Relaxed structures from a DFT study of Ti(OiPr)4 adsorbed on bare monoclinic ZrO2(-111)

They can include metastable forms and reference structures, such as a clean host or a free molecule. Learned potentials proposed many of the starting structures, and made any amorphous part.

A slab (C12H28O100TiZr48), relaxed in r2SCAN+rVV10 with the first 48 atoms held:
189
Lattice="14.6517 0 0 -6.0015 12.1076 0 0 0 33" pbc="T T F"
O -1.788 4.795 5
O 5.537 4.795 5
O -4.789 10.849 5
O 2.537 10.849 5
O 6.438 1.033 5.446
O 13.764 1.033 5.446
O 3.437 7.087 5.446
O 10.763 7.087 5.446
O 1.095 4.27 5.537
O 8.421 4.27 5.537
O -1.905 10.323 5.537
O 5.421 10.323 5.537
O 4.434 2.459 5.926
O 11.76 2.459 5.926
Zr -0.92 3.26 5.899
Zr 6.406 3.26 5.899
O 1.433 8.513 5.926
O 8.759 8.513 5.926
Zr -3.921 9.314 5.899
Zr 3.405 9.314 5.899
O 2.578 0.838 6.142
O 9.904 0.838 6.142
O -0.423 6.892 6.142
O 6.903 6.892 6.142
Zr 4.62 0.305 6.155
Zr 11.946 0.305 6.155
Zr 1.619 6.359 6.155
Zr 8.945 6.359 6.155
Zr 0.686 0.006 6.428
Zr 8.012 0.006 6.428
Zr 2.505 2.974 6.431
Zr 9.831 2.974 6.431
Zr -2.315 6.06 6.428
Zr 5.011 6.06 6.428
Zr -0.496 9.028 6.431
Zr 6.83 9.028 6.431
O 3.152 4.931 6.948
O 10.478 4.931 6.948
O 0.152 10.984 6.948
O 7.478 10.984 6.948
O 0.656 2.231 7.149
O 7.982 2.231 7.149
O -2.344 8.285 7.149
O 4.982 8.285 7.149
O -1.347 4.38 7.498
O 5.979 4.38 7.498
O -4.348 10.434 7.498
O 2.978 10.434 7.498
O 4.745 0.635 8.128
O 12.071 0.632 8.138
O 1.746 6.704 8.146
O 9.079 6.693 8.137
O 10.205 2.842 8.51
O 2.87 2.856 8.508
O -0.118 8.897 8.519
O 7.208 8.913 8.513
O 0.359 0.138 8.732
O 7.691 0.132 8.74
O -2.629 6.195 8.735
O 4.689 6.197 8.742
Zr 10.15 5.034 9.047
Zr 7.147 11.087 9.046
Zr 2.817 5.057 9.062
Zr -0.162 11.076 9.054
O 0.901 4.306 9.213
O 8.239 4.308 9.204
O -2.087 10.362 9.232
O 5.227 10.365 9.229
Zr 0.915 2.113 9.282
Zr 8.24 2.107 9.287
Zr -2.075 8.166 9.287
Zr 5.246 8.174 9.311
Zr -1.065 4.811 9.513
Zr 6.26 4.809 9.505
Zr 3.241 10.837 9.539
Zr -4.065 10.866 9.508
O -1.064 2.615 9.593
O 6.277 2.619 9.585
O -4.058 8.676 9.583
O 3.274 8.665 9.613
Zr 4.35 1.896 9.73
Zr 11.676 1.889 9.748
Zr 8.687 7.949 9.747
Zr 1.363 7.934 9.808
O 2.49 0.734 10.067
O 9.814 0.706 10.091
O -0.503 6.789 10.103
O 6.827 6.786 10.059
O 4.305 4.068 10.281
O 11.613 4.077 10.287
O 1.295 10.119 10.311
O 8.624 10.132 10.296
O 5.432 0.275 10.623
O 12.766 0.236 10.663
O 2.409 6.276 10.68
O 9.77 6.29 10.666
O 1.154 2.508 11.315
O 8.521 2.524 11.31
O -1.89 8.523 11.322
O 5.51 8.595 11.332
O -0.835 4.681 11.644
O 6.543 4.671 11.641
O 3.5 10.726 11.748
O -3.805 10.751 11.659
O 4.014 1.997 11.846
O 11.35 2.007 11.841
O 8.363 8.046 11.845
O 1.053 8.04 11.941
Zr 6.493 6.908 12.335
Zr 9.492 0.85 12.367
Zr 2.164 0.869 12.388
Zr 4.683 3.953 12.356
Zr 11.983 3.953 12.366
Zr -0.848 6.91 12.389
Zr 9.009 9.998 12.369
Zr 1.626 10.033 12.479
Zr 5.528 0.58 12.6
Zr 12.908 0.603 12.631
O 4.604 6.062 12.588
Zr 9.876 6.613 12.649
O -0.355 10.535 12.615
O 0.288 0.029 12.683
O 7.562 0.054 12.668
O -2.727 6.076 12.736
Zr 2.547 6.536 12.746
O 2.717 4.43 12.822
Zr 0.734 3.649 12.895
Zr 8.092 3.652 12.899
O 10.057 4.458 12.855
Zr -2.254 9.718 12.879
O 7.097 10.533 12.913
Zr 5.173 9.759 12.979
O -1.255 2.658 13.285
O 6.081 2.659 13.265
O -4.261 8.715 13.291
O 3.142 8.65 13.317
O 5.115 12.005 13.339
O 0.677 5.817 13.367
O 8.069 5.879 13.357
O -2.267 11.959 13.393
O 1.637 2.139 13.822
O 8.972 2.116 13.812
O 6.061 8.142 13.793
O -1.336 8.224 13.813
O 1.511 9.918 14.735
H -0.046 11.209 14.769
H 3.854 4.114 14.938
O 3.008 6.839 14.991
H 5.162 5.342 15.139
O 4.482 9.873 15.177
Ti 2.978 8.768 15.268
H 6.389 10.56 15.331
H 7.952 0.403 15.362
C 0.647 10.786 15.504
C 4.306 4.852 15.607
H 1.549 4.652 15.693
H 10.796 0.226 16.018
C 3.276 5.887 16.036
H -0.651 9.138 15.96
C 5.568 10.327 16.02
C 1.455 11.906 16.125
H 6.269 8.328 16.337
H 4.662 4.309 16.485
C 1.98 5.251 16.498
C -0.203 9.99 16.474
H 6.798 0.452 16.703
C 5.152 11.593 16.735
H 1.253 6.013 16.784
H 2.213 11.502 16.794
H 3.72 6.455 16.855
C 6.023 9.209 16.933
H -1.001 10.63 16.857
O 2.709 8.671 17.056
H 2.158 4.587 17.347
H 0.382 9.638 17.319
H 6.005 12.009 17.277
H 6.913 9.521 17.485
H 4.359 11.384 17.454
H 5.24 8.963 17.651
H 1.285 8.249 18.439
C 2.347 8.524 18.42
H 2.891 6.435 18.717
H 1.975 10.648 18.68
H 4.207 7.585 19.024
C 3.132 7.418 19.114
C 2.531 9.843 19.156
H 3.588 10.116 19.186
H 2.879 7.42 20.176
H 2.176 9.742 20.183

A slab (C12H28O100TiZr48), relaxed in r2SCAN+rVV10 with the first 48 atoms held:
189
Lattice="14.6517 0 0 -6.0015 12.1076 0 0 0 33" pbc="T T F"
O -1.788 4.795 5
O 5.537 4.795 5
O -4.789 10.849 5
O 2.537 10.849 5
O 6.438 1.033 5.446
O 13.764 1.033 5.446
O 3.437 7.087 5.446
O 10.763 7.087 5.446
O 1.095 4.27 5.537
O 8.421 4.27 5.537
O -1.905 10.323 5.537
O 5.421 10.323 5.537
O 4.434 2.459 5.926
O 11.76 2.459 5.926
Zr -0.92 3.26 5.899
Zr 6.406 3.26 5.899
O 1.433 8.513 5.926
O 8.759 8.513 5.926
Zr -3.921 9.314 5.899
Zr 3.405 9.314 5.899
O 2.578 0.838 6.142
O 9.904 0.838 6.142
O -0.423 6.892 6.142
O 6.903 6.892 6.142
Zr 4.62 0.305 6.155
Zr 11.946 0.305 6.155
Zr 1.619 6.359 6.155
Zr 8.945 6.359 6.155
Zr 0.686 0.006 6.428
Zr 8.012 0.006 6.428
Zr 2.505 2.974 6.431
Zr 9.831 2.974 6.431
Zr -2.315 6.06 6.428
Zr 5.011 6.06 6.428
Zr -0.496 9.028 6.431
Zr 6.83 9.028 6.431
O 3.152 4.931 6.948
O 10.478 4.931 6.948
O 0.152 10.984 6.948
O 7.478 10.984 6.948
O 0.656 2.231 7.149
O 7.982 2.231 7.149
O -2.344 8.285 7.149
O 4.982 8.285 7.149
O -1.347 4.38 7.498
O 5.979 4.38 7.498
O -4.348 10.434 7.498
O 2.978 10.434 7.498
O 4.747 0.636 8.13
O 12.067 0.63 8.136
O 1.746 6.705 8.149
O 9.078 6.693 8.136
O 10.201 2.842 8.509
O 2.872 2.856 8.509
O -0.115 8.897 8.52
O 7.205 8.913 8.514
O 0.359 0.139 8.731
O 7.689 0.131 8.742
O -2.628 6.196 8.735
O 4.688 6.196 8.744
Zr 10.148 5.034 9.046
Zr 7.147 11.087 9.045
Zr 2.816 5.058 9.063
Zr -0.162 11.075 9.056
O 0.901 4.307 9.211
O 8.238 4.307 9.207
O -2.088 10.363 9.224
O 5.228 10.363 9.242
Zr 0.916 2.113 9.281
Zr 8.238 2.107 9.287
Zr -2.075 8.167 9.284
Zr 5.247 8.172 9.314
Zr -1.066 4.81 9.512
Zr 6.259 4.81 9.508
Zr 3.239 10.837 9.541
Zr -4.064 10.866 9.507
O -1.064 2.615 9.59
O 6.273 2.619 9.588
O -4.056 8.674 9.585
O 3.27 8.667 9.606
Zr 4.349 1.894 9.733
Zr 11.674 1.891 9.744
Zr 8.685 7.947 9.747
Zr 1.366 7.935 9.813
O 2.489 0.733 10.065
O 9.811 0.709 10.09
O -0.5 6.789 10.105
O 6.828 6.785 10.06
O 4.299 4.071 10.288
O 11.611 4.076 10.282
O 1.292 10.119 10.321
O 8.625 10.131 10.292
O 5.431 0.268 10.63
O 12.769 0.243 10.654
O 2.417 6.275 10.69
O 9.769 6.289 10.664
O 1.165 2.515 11.311
O 8.511 2.524 11.314
O -1.876 8.536 11.315
O 5.481 8.566 11.34
O -0.841 4.674 11.635
O 6.531 4.678 11.644
O -3.803 10.748 11.656
O 3.495 10.73 11.747
O 4.015 1.993 11.848
O 11.347 2.01 11.835
O 8.362 8.046 11.844
O 1.063 8.043 11.953
Zr 2.165 0.868 12.388
Zr 9.488 0.854 12.369
Zr 4.676 3.95 12.362
Zr 11.979 3.952 12.361
Zr -0.851 6.905 12.377
Zr 6.488 6.907 12.351
Zr 9.009 9.998 12.364
Zr 1.633 10.033 12.492
Zr 5.528 0.576 12.608
Zr 12.909 0.605 12.62
Zr 9.874 6.613 12.647
O -0.347 10.534 12.647
O 0.288 0.029 12.675
O 7.562 0.054 12.684
O -2.73 6.076 12.721
O 4.607 6.053 12.687
Zr 2.544 6.548 12.76
Zr 0.73 3.644 12.893
Zr 8.087 3.656 12.903
O 2.728 4.43 12.871
O 10.054 4.458 12.852
Zr -2.255 9.716 12.877
O 7.094 10.539 12.881
Zr 5.169 9.762 12.98
O -1.255 2.659 13.281
O 6.071 2.667 13.278
O 0.665 5.803 13.345
O -4.259 8.714 13.287
O 3.176 8.655 13.334
O 5.115 12.012 13.327
O 8.072 5.877 13.357
O -2.269 11.956 13.392
O 1.627 2.13 13.82
O 8.97 2.121 13.816
O -1.347 8.209 13.804
O 6.092 8.162 13.795
O 1.518 9.918 14.757
H -0.024 11.232 14.84
O 2.703 6.885 15.013
O 4.495 9.896 15.146
H 2.196 4.928 15.192
H 6.345 10.731 15.21
Ti 2.97 8.783 15.295
H 7.987 0.305 15.6
C 0.632 10.732 15.562
H 4.527 5.131 15.78
H -0.817 9.166 15.772
C 2.47 5.745 15.866
C 5.579 10.434 15.936
H 10.689 0.284 15.958
H 0.423 6.274 16.203
H 6.429 8.49 16.218
C 1.425 11.789 16.301
C -0.245 9.839 16.412
C 3.773 5.362 16.537
C 5.117 11.679 16.663
C 1.299 5.994 16.793
C 6.19 9.368 16.82
H 6.747 0.326 16.862
H -0.93 10.446 17.009
H 2.125 11.332 17.001
H 4.151 6.179 17.149
O 2.881 8.813 17.104
H 0.36 9.236 17.085
H 11.968 0.04 17.165
H 3.636 4.481 17.168
H 7.11 9.75 17.267
H 1.067 5.085 17.351
H 4.367 11.438 17.418
H 1.512 6.794 17.499
H 5.514 9.09 17.625
C 3.068 9.015 18.498
H 3.75 9.87 18.601
H 4.654 7.537 18.687
H 1.31 10.266 18.791
H 3.047 6.943 19.126
H 1.047 8.545 19.119
C 3.712 7.806 19.16
C 1.763 9.365 19.199
H 3.914 8.04 20.207
H 1.967 9.534 20.257

A slab (C12H28O100TiZr48), relaxed in r2SCAN+rVV10 with the first 48 atoms held:
189
Lattice="14.6517 0 0 -6.0015 12.1076 0 0 0 33" pbc="T T F"
O -1.788 4.795 5
O 5.537 4.795 5
O -4.789 10.849 5
O 2.537 10.849 5
O 6.438 1.033 5.446
O 13.764 1.033 5.446
O 3.437 7.087 5.446
O 10.763 7.087 5.446
O 1.095 4.27 5.537
O 8.421 4.27 5.537
O -1.905 10.323 5.537
O 5.421 10.323 5.537
O 4.434 2.459 5.926
O 11.76 2.459 5.926
Zr -0.92 3.26 5.899
Zr 6.406 3.26 5.899
O 1.433 8.513 5.926
O 8.759 8.513 5.926
Zr -3.921 9.314 5.899
Zr 3.405 9.314 5.899
O 2.578 0.838 6.142
O 9.904 0.838 6.142
O -0.423 6.892 6.142
O 6.903 6.892 6.142
Zr 4.62 0.305 6.155
Zr 11.946 0.305 6.155
Zr 1.619 6.359 6.155
Zr 8.945 6.359 6.155
Zr 0.686 0.006 6.428
Zr 8.012 0.006 6.428
Zr 2.505 2.974 6.431
Zr 9.831 2.974 6.431
Zr -2.315 6.06 6.428
Zr 5.011 6.06 6.428
Zr -0.496 9.028 6.431
Zr 6.83 9.028 6.431
O 3.152 4.931 6.948
O 10.478 4.931 6.948
O 0.152 10.984 6.948
O 7.478 10.984 6.948
O 0.656 2.231 7.149
O 7.982 2.231 7.149
O -2.344 8.285 7.149
O 4.982 8.285 7.149
O -1.347 4.38 7.498
O 5.979 4.38 7.498
O -4.348 10.434 7.498
O 2.978 10.434 7.498
O 4.754 0.642 8.129
O 12.074 0.634 8.136
O 1.749 6.71 8.149
O 9.088 6.699 8.135
O 10.207 2.843 8.507
O 2.873 2.856 8.508
O -0.112 8.898 8.52
O 7.207 8.913 8.513
O 0.36 0.139 8.73
O 7.687 0.13 8.748
O -2.624 6.198 8.737
O 4.69 6.198 8.744
Zr 10.149 5.033 9.045
Zr 7.147 11.088 9.045
Zr 2.817 5.06 9.061
Zr -0.162 11.076 9.058
O 0.902 4.311 9.202
O 8.235 4.311 9.179
O -2.092 10.363 9.201
O 5.226 10.367 9.231
Zr 0.917 2.115 9.278
Zr 8.241 2.109 9.284
Zr -2.071 8.171 9.284
Zr 5.248 8.177 9.313
Zr -1.063 4.814 9.513
Zr 6.263 4.811 9.504
Zr 3.238 10.836 9.547
Zr -4.062 10.867 9.505
O -1.06 2.618 9.592
O 6.28 2.612 9.606
O -4.049 8.671 9.6
O 3.273 8.668 9.61
Zr 4.349 1.89 9.733
Zr 11.68 1.895 9.741
Zr 8.688 7.948 9.744
Zr 1.367 7.94 9.818
O 2.488 0.735 10.065
O 9.818 0.71 10.082
O -0.497 6.795 10.11
O 6.832 6.786 10.054
O 4.303 4.071 10.283
O 11.614 4.079 10.283
O 1.286 10.116 10.332
O 8.625 10.13 10.29
O 5.393 0.245 10.636
O 12.771 0.241 10.658
O 2.413 6.276 10.689
O 9.759 6.277 10.667
O 1.173 2.528 11.305
O 8.57 2.574 11.291
O -1.829 8.576 11.31
O 5.507 8.586 11.333
O -0.83 4.677 11.636
O 6.542 4.678 11.636
O -3.8 10.743 11.648
O 3.511 10.721 11.743
O 11.36 2.014 11.833
O 8.372 8.047 11.842
O 4.018 1.998 11.851
O 1.081 8.058 11.967
Zr 9.505 0.857 12.338
Zr 6.501 6.904 12.334
Zr 2.164 0.871 12.378
Zr 4.684 3.953 12.351
Zr 11.988 3.956 12.36
Zr -0.838 6.917 12.378
Zr 9.017 9.997 12.361
O 7.568 0.08 12.523
Zr 1.634 10.058 12.504
Zr 5.53 0.589 12.616
Zr 12.914 0.607 12.625
Zr 9.884 6.616 12.646
O 0.29 0.031 12.658
O -2.722 6.092 12.682
O 4.613 6.058 12.657
O -0.328 10.556 12.74
Zr 2.555 6.547 12.757
Zr 0.737 3.648 12.891
Zr 8.102 3.66 12.891
O 2.737 4.434 12.869
O 10.078 4.461 12.902
Zr -2.248 9.725 12.881
O 7.109 10.537 12.913
Zr 5.195 9.766 12.988
O -1.25 2.662 13.282
O 6.081 2.673 13.266
O 0.677 5.809 13.345
O 8.08 5.876 13.347
O -4.248 8.716 13.285
O 3.191 8.684 13.348
O 5.113 12.005 13.302
O -2.29 11.955 13.375
O 1.628 2.132 13.816
O 8.942 2.096 13.797
O 6.096 8.143 13.779
O -1.349 8.208 13.807
O 1.62 10.023 14.811
H 7.177 0.569 14.864
O 2.773 6.868 14.996
H -0.532 12.017 14.952
H 2.542 4.861 15.215
O 4.578 9.848 15.22
Ti 3.01 8.774 15.278
H 7 11.217 15.322
C 6.442 0.012 15.45
H -0.841 9.59 15.688
H 11.619 0.136 15.78
C 2.589 5.736 15.873
H 0.456 5.93 15.876
H 6.967 8.73 15.915
C 0.955 10.758 15.881
H 4.708 5.486 16.142
C 6.248 11.411 16.091
H 6.24 0.601 16.348
C 5.42 10.167 16.353
C -0.141 9.894 16.469
C 1.266 5.856 16.602
H 1.73 10.937 16.627
C 6.281 8.975 16.726
C 3.811 5.581 16.758
H 5.666 8.091 16.91
H 0.271 8.984 16.907
H 6.77 11.683 17.011
O 2.88 8.79 17.09
H 1.101 4.978 17.232
H 1.249 6.742 17.232
H -0.679 10.443 17.246
H 4.736 10.392 17.174
H 3.718 4.686 17.377
H 3.937 6.445 17.41
H 6.847 9.201 17.633
H 3.203 11.122 18.354
C 3.077 8.948 18.485
H 4.15 8.798 18.672
H 1.615 10.501 18.837
C 2.692 10.353 18.934
H 2.581 6.899 19.035
H 1.224 8.035 19.121
C 2.297 7.918 19.289
H 2.96 10.486 19.984
H 2.492 8.072 20.352

A slab (C12H28O100TiZr48), relaxed in r2SCAN+rVV10 with the first 48 atoms held:
189
Lattice="14.6517 0 0 -6.0015 12.1076 0 0 0 33" pbc="T T F"
O -1.788 4.795 5
O 5.537 4.795 5
O -4.789 10.849 5
O 2.537 10.849 5
O 6.438 1.033 5.446
O 13.764 1.033 5.446
O 3.437 7.087 5.446
O 10.763 7.087 5.446
O 1.095 4.27 5.537
O 8.421 4.27 5.537
O -1.905 10.323 5.537
O 5.421 10.323 5.537
O 4.434 2.459 5.926
O 11.76 2.459 5.926
Zr -0.92 3.26 5.899
Zr 6.406 3.26 5.899
O 1.433 8.513 5.926
O 8.759 8.513 5.926
Zr -3.921 9.314 5.899
Zr 3.405 9.314 5.899
O 2.578 0.838 6.142
O 9.904 0.838 6.142
O -0.423 6.892 6.142
O 6.903 6.892 6.142
Zr 4.62 0.305 6.155
Zr 11.946 0.305 6.155
Zr 1.619 6.359 6.155
Zr 8.945 6.359 6.155
Zr 0.686 0.006 6.428
Zr 8.012 0.006 6.428
Zr 2.505 2.974 6.431
Zr 9.831 2.974 6.431
Zr -2.315 6.06 6.428
Zr 5.011 6.06 6.428
Zr -0.496 9.028 6.431
Zr 6.83 9.028 6.431
O 3.152 4.931 6.948
O 10.478 4.931 6.948
O 0.152 10.984 6.948
O 7.478 10.984 6.948
O 0.656 2.231 7.149
O 7.982 2.231 7.149
O -2.344 8.285 7.149
O 4.982 8.285 7.149
O -1.347 4.38 7.498
O 5.979 4.38 7.498
O -4.348 10.434 7.498
O 2.978 10.434 7.498
O 4.764 0.647 8.132
O 12.07 0.637 8.137
O 1.741 6.678 8.137
O 9.076 6.704 8.141
O 2.884 2.857 8.519
O 10.209 2.855 8.513
O -0.121 8.905 8.505
O 7.206 8.9 8.518
O 7.681 0.143 8.73
O -2.64 6.191 8.738
O 4.695 6.19 8.738
O 0.363 0.139 8.757
Zr 2.833 5.034 9.05
Zr 10.148 5.043 9.039
Zr -0.181 11.086 9.046
Zr 7.161 11.091 9.077
O 0.914 4.305 9.239
O 8.232 4.311 9.2
O -2.104 10.363 9.198
O 5.234 10.357 9.227
Zr 0.917 2.132 9.345
Zr 8.254 2.114 9.282
Zr -2.081 8.171 9.283
Zr 5.246 8.168 9.288
Zr -1.063 4.801 9.516
Zr 6.266 4.813 9.524
Zr -4.1 10.824 9.501
Zr 3.256 10.862 9.509
O -1.057 2.626 9.6
O 6.278 2.618 9.599
O -4.054 8.658 9.604
O 3.266 8.669 9.574
Zr 4.379 1.903 9.729
Zr 1.36 7.951 9.738
Zr 11.686 1.868 9.762
Zr 8.663 7.961 9.79
O 2.523 0.698 10.028
O 9.802 0.732 10.063
O -0.513 6.783 10.062
O 6.826 6.783 10.087
O 4.298 4.073 10.302
O 11.633 4.073 10.296
O 1.292 10.136 10.28
O 8.619 10.118 10.325
O 5.422 0.228 10.664
O 12.748 0.242 10.662
O 2.458 6.294 10.66
O 9.732 6.28 10.659
O 8.495 2.544 11.312
O 5.461 8.531 11.32
O -1.765 8.63 11.296
O 1.186 2.453 11.376
O 3.504 10.73 11.644
O -0.759 4.712 11.698
O 6.509 4.685 11.668
O -3.846 10.771 11.675
O 4.014 1.979 11.837
O 1.034 8.072 11.813
O 11.288 1.977 11.862
O 8.331 8.054 11.906
Zr 2.232 0.789 12.176
Zr -0.824 6.92 12.331
Zr 9.46 0.859 12.364
Zr 4.647 3.938 12.387
Zr 11.999 3.944 12.351
Zr 6.49 6.899 12.397
Zr 1.663 9.995 12.364
Zr 9.015 9.983 12.535
O 7.584 0.03 12.639
Zr 5.565 0.563 12.646
O -2.715 6.072 12.616
Zr 2.585 6.643 12.635
Zr 9.893 6.589 12.628
O 0.276 0.069 12.742
Zr 12.795 0.573 12.708
O 4.596 6.047 12.718
O 7.029 10.5 12.784
Zr 8.091 3.662 12.915
O 2.716 4.388 12.945
O 10.072 4.439 12.9
Zr -2.215 9.697 12.915
Zr 5.09 9.708 12.889
O -0.246 10.519 12.918
O -1.265 2.612 13.105
Zr 0.688 3.766 13.088
O -4.142 8.571 13.136
O 6.05 2.643 13.284
O 0.784 5.988 13.283
O 3.064 8.697 13.277
O -2.256 11.94 13.331
O 8.058 5.87 13.377
O 4.986 11.909 13.368
O 8.939 2.114 13.817
O -1.334 8.171 13.799
O 5.958 8.183 13.822
O 1.614 1.814 13.921
O -5.081 10.699 14.643
Ti 0.616 0.524 14.783
O 13.396 0.577 14.906
O 0.228 3.969 15
H 9.062 7.961 15.143
H 11.482 1.077 15.398
H -3.22 8.763 15.444
H 7.7 9.035 15.474
H 2.002 6.018 15.608
H -0.484 6.514 15.606
H 3.397 2.089 15.682
C 8.695 8.74 15.813
C 12.403 0.823 15.932
C 9.646 9.919 15.871
H 5.919 10.83 16.037
H 2.588 4.41 16.08
C -3.567 9.526 16.144
H -2.917 10.404 16.086
H 13.055 2.852 16.168
C 0.441 4.651 16.21
C 1.862 5.192 16.311
H -1.604 5.338 16.314
H 3.949 0.548 16.352
O 1.253 0.761 16.434
C -0.596 5.753 16.381
C 3.529 1.525 16.605
H 9.312 10.585 16.672
C 6.187 11.648 16.708
C 12.821 1.992 16.796
H 8.597 8.297 16.806
H 0.302 3.923 17.027
H -3.472 9.112 17.151
H 7.097 11.372 17.247
C 2.194 1.355 17.312
H 4.234 2.051 17.251
H 2.061 5.571 17.316
H 13.707 1.742 17.385
H -0.49 6.234 17.358
H 5.382 11.777 17.434
H 12.01 2.253 17.479
H 1.798 2.345 17.573
H -3.308 11.627 18.326
C 2.297 0.508 18.569
H 1.317 0.387 19.033
H 2.967 0.979 19.291

The free adsorbate (C12H28O4Ti), relaxed in r2SCAN+rVV10:
45
C12H28O4Ti
Ti -0.434 -0.136 -0.554
C -1.239 -1.5 3.254
C -1.212 -0.204 2.462
C -0.112 0.734 2.93
O -1.045 -0.51 1.096
H -2.025 -2.158 2.883
H -0.281 -2.016 3.157
H -1.42 -1.302 4.312
H -2.183 0.3 2.569
H 0.86 0.246 2.833
H -0.097 1.642 2.326
H -0.261 1.009 3.976
C -0.178 -3.759 -0.308
C 0.878 -2.835 -0.89
C 1.586 -3.447 -2.087
O 0.274 -1.62 -1.3
H -0.682 -3.278 0.531
H -0.923 -3.997 -1.07
H 0.274 -4.69 0.041
H 1.623 -2.608 -0.114
H 2.329 -2.756 -2.488
H 2.089 -4.373 -1.804
H 0.861 -3.667 -2.872
C 3.084 0.495 -0.792
C 2.106 1.65 -0.655
C 2.492 2.605 0.461
O 0.807 1.158 -0.409
H 4.085 0.86 -1.031
H 3.134 -0.061 0.148
H 2.761 -0.187 -1.579
H 2.073 2.205 -1.604
H 2.535 2.071 1.412
H 1.758 3.407 0.548
H 3.47 3.048 0.267
C -1.815 2.745 -2.369
C -2.579 1.627 -1.679
C -3.043 2.025 -0.285
O -1.773 0.467 -1.617
H -2.44 3.634 -2.477
H -1.488 2.426 -3.359
H -0.932 3.007 -1.781
H -3.458 1.366 -2.284
H -3.728 2.874 -0.33
H -3.55 1.191 0.201
H -2.183 2.312 0.328
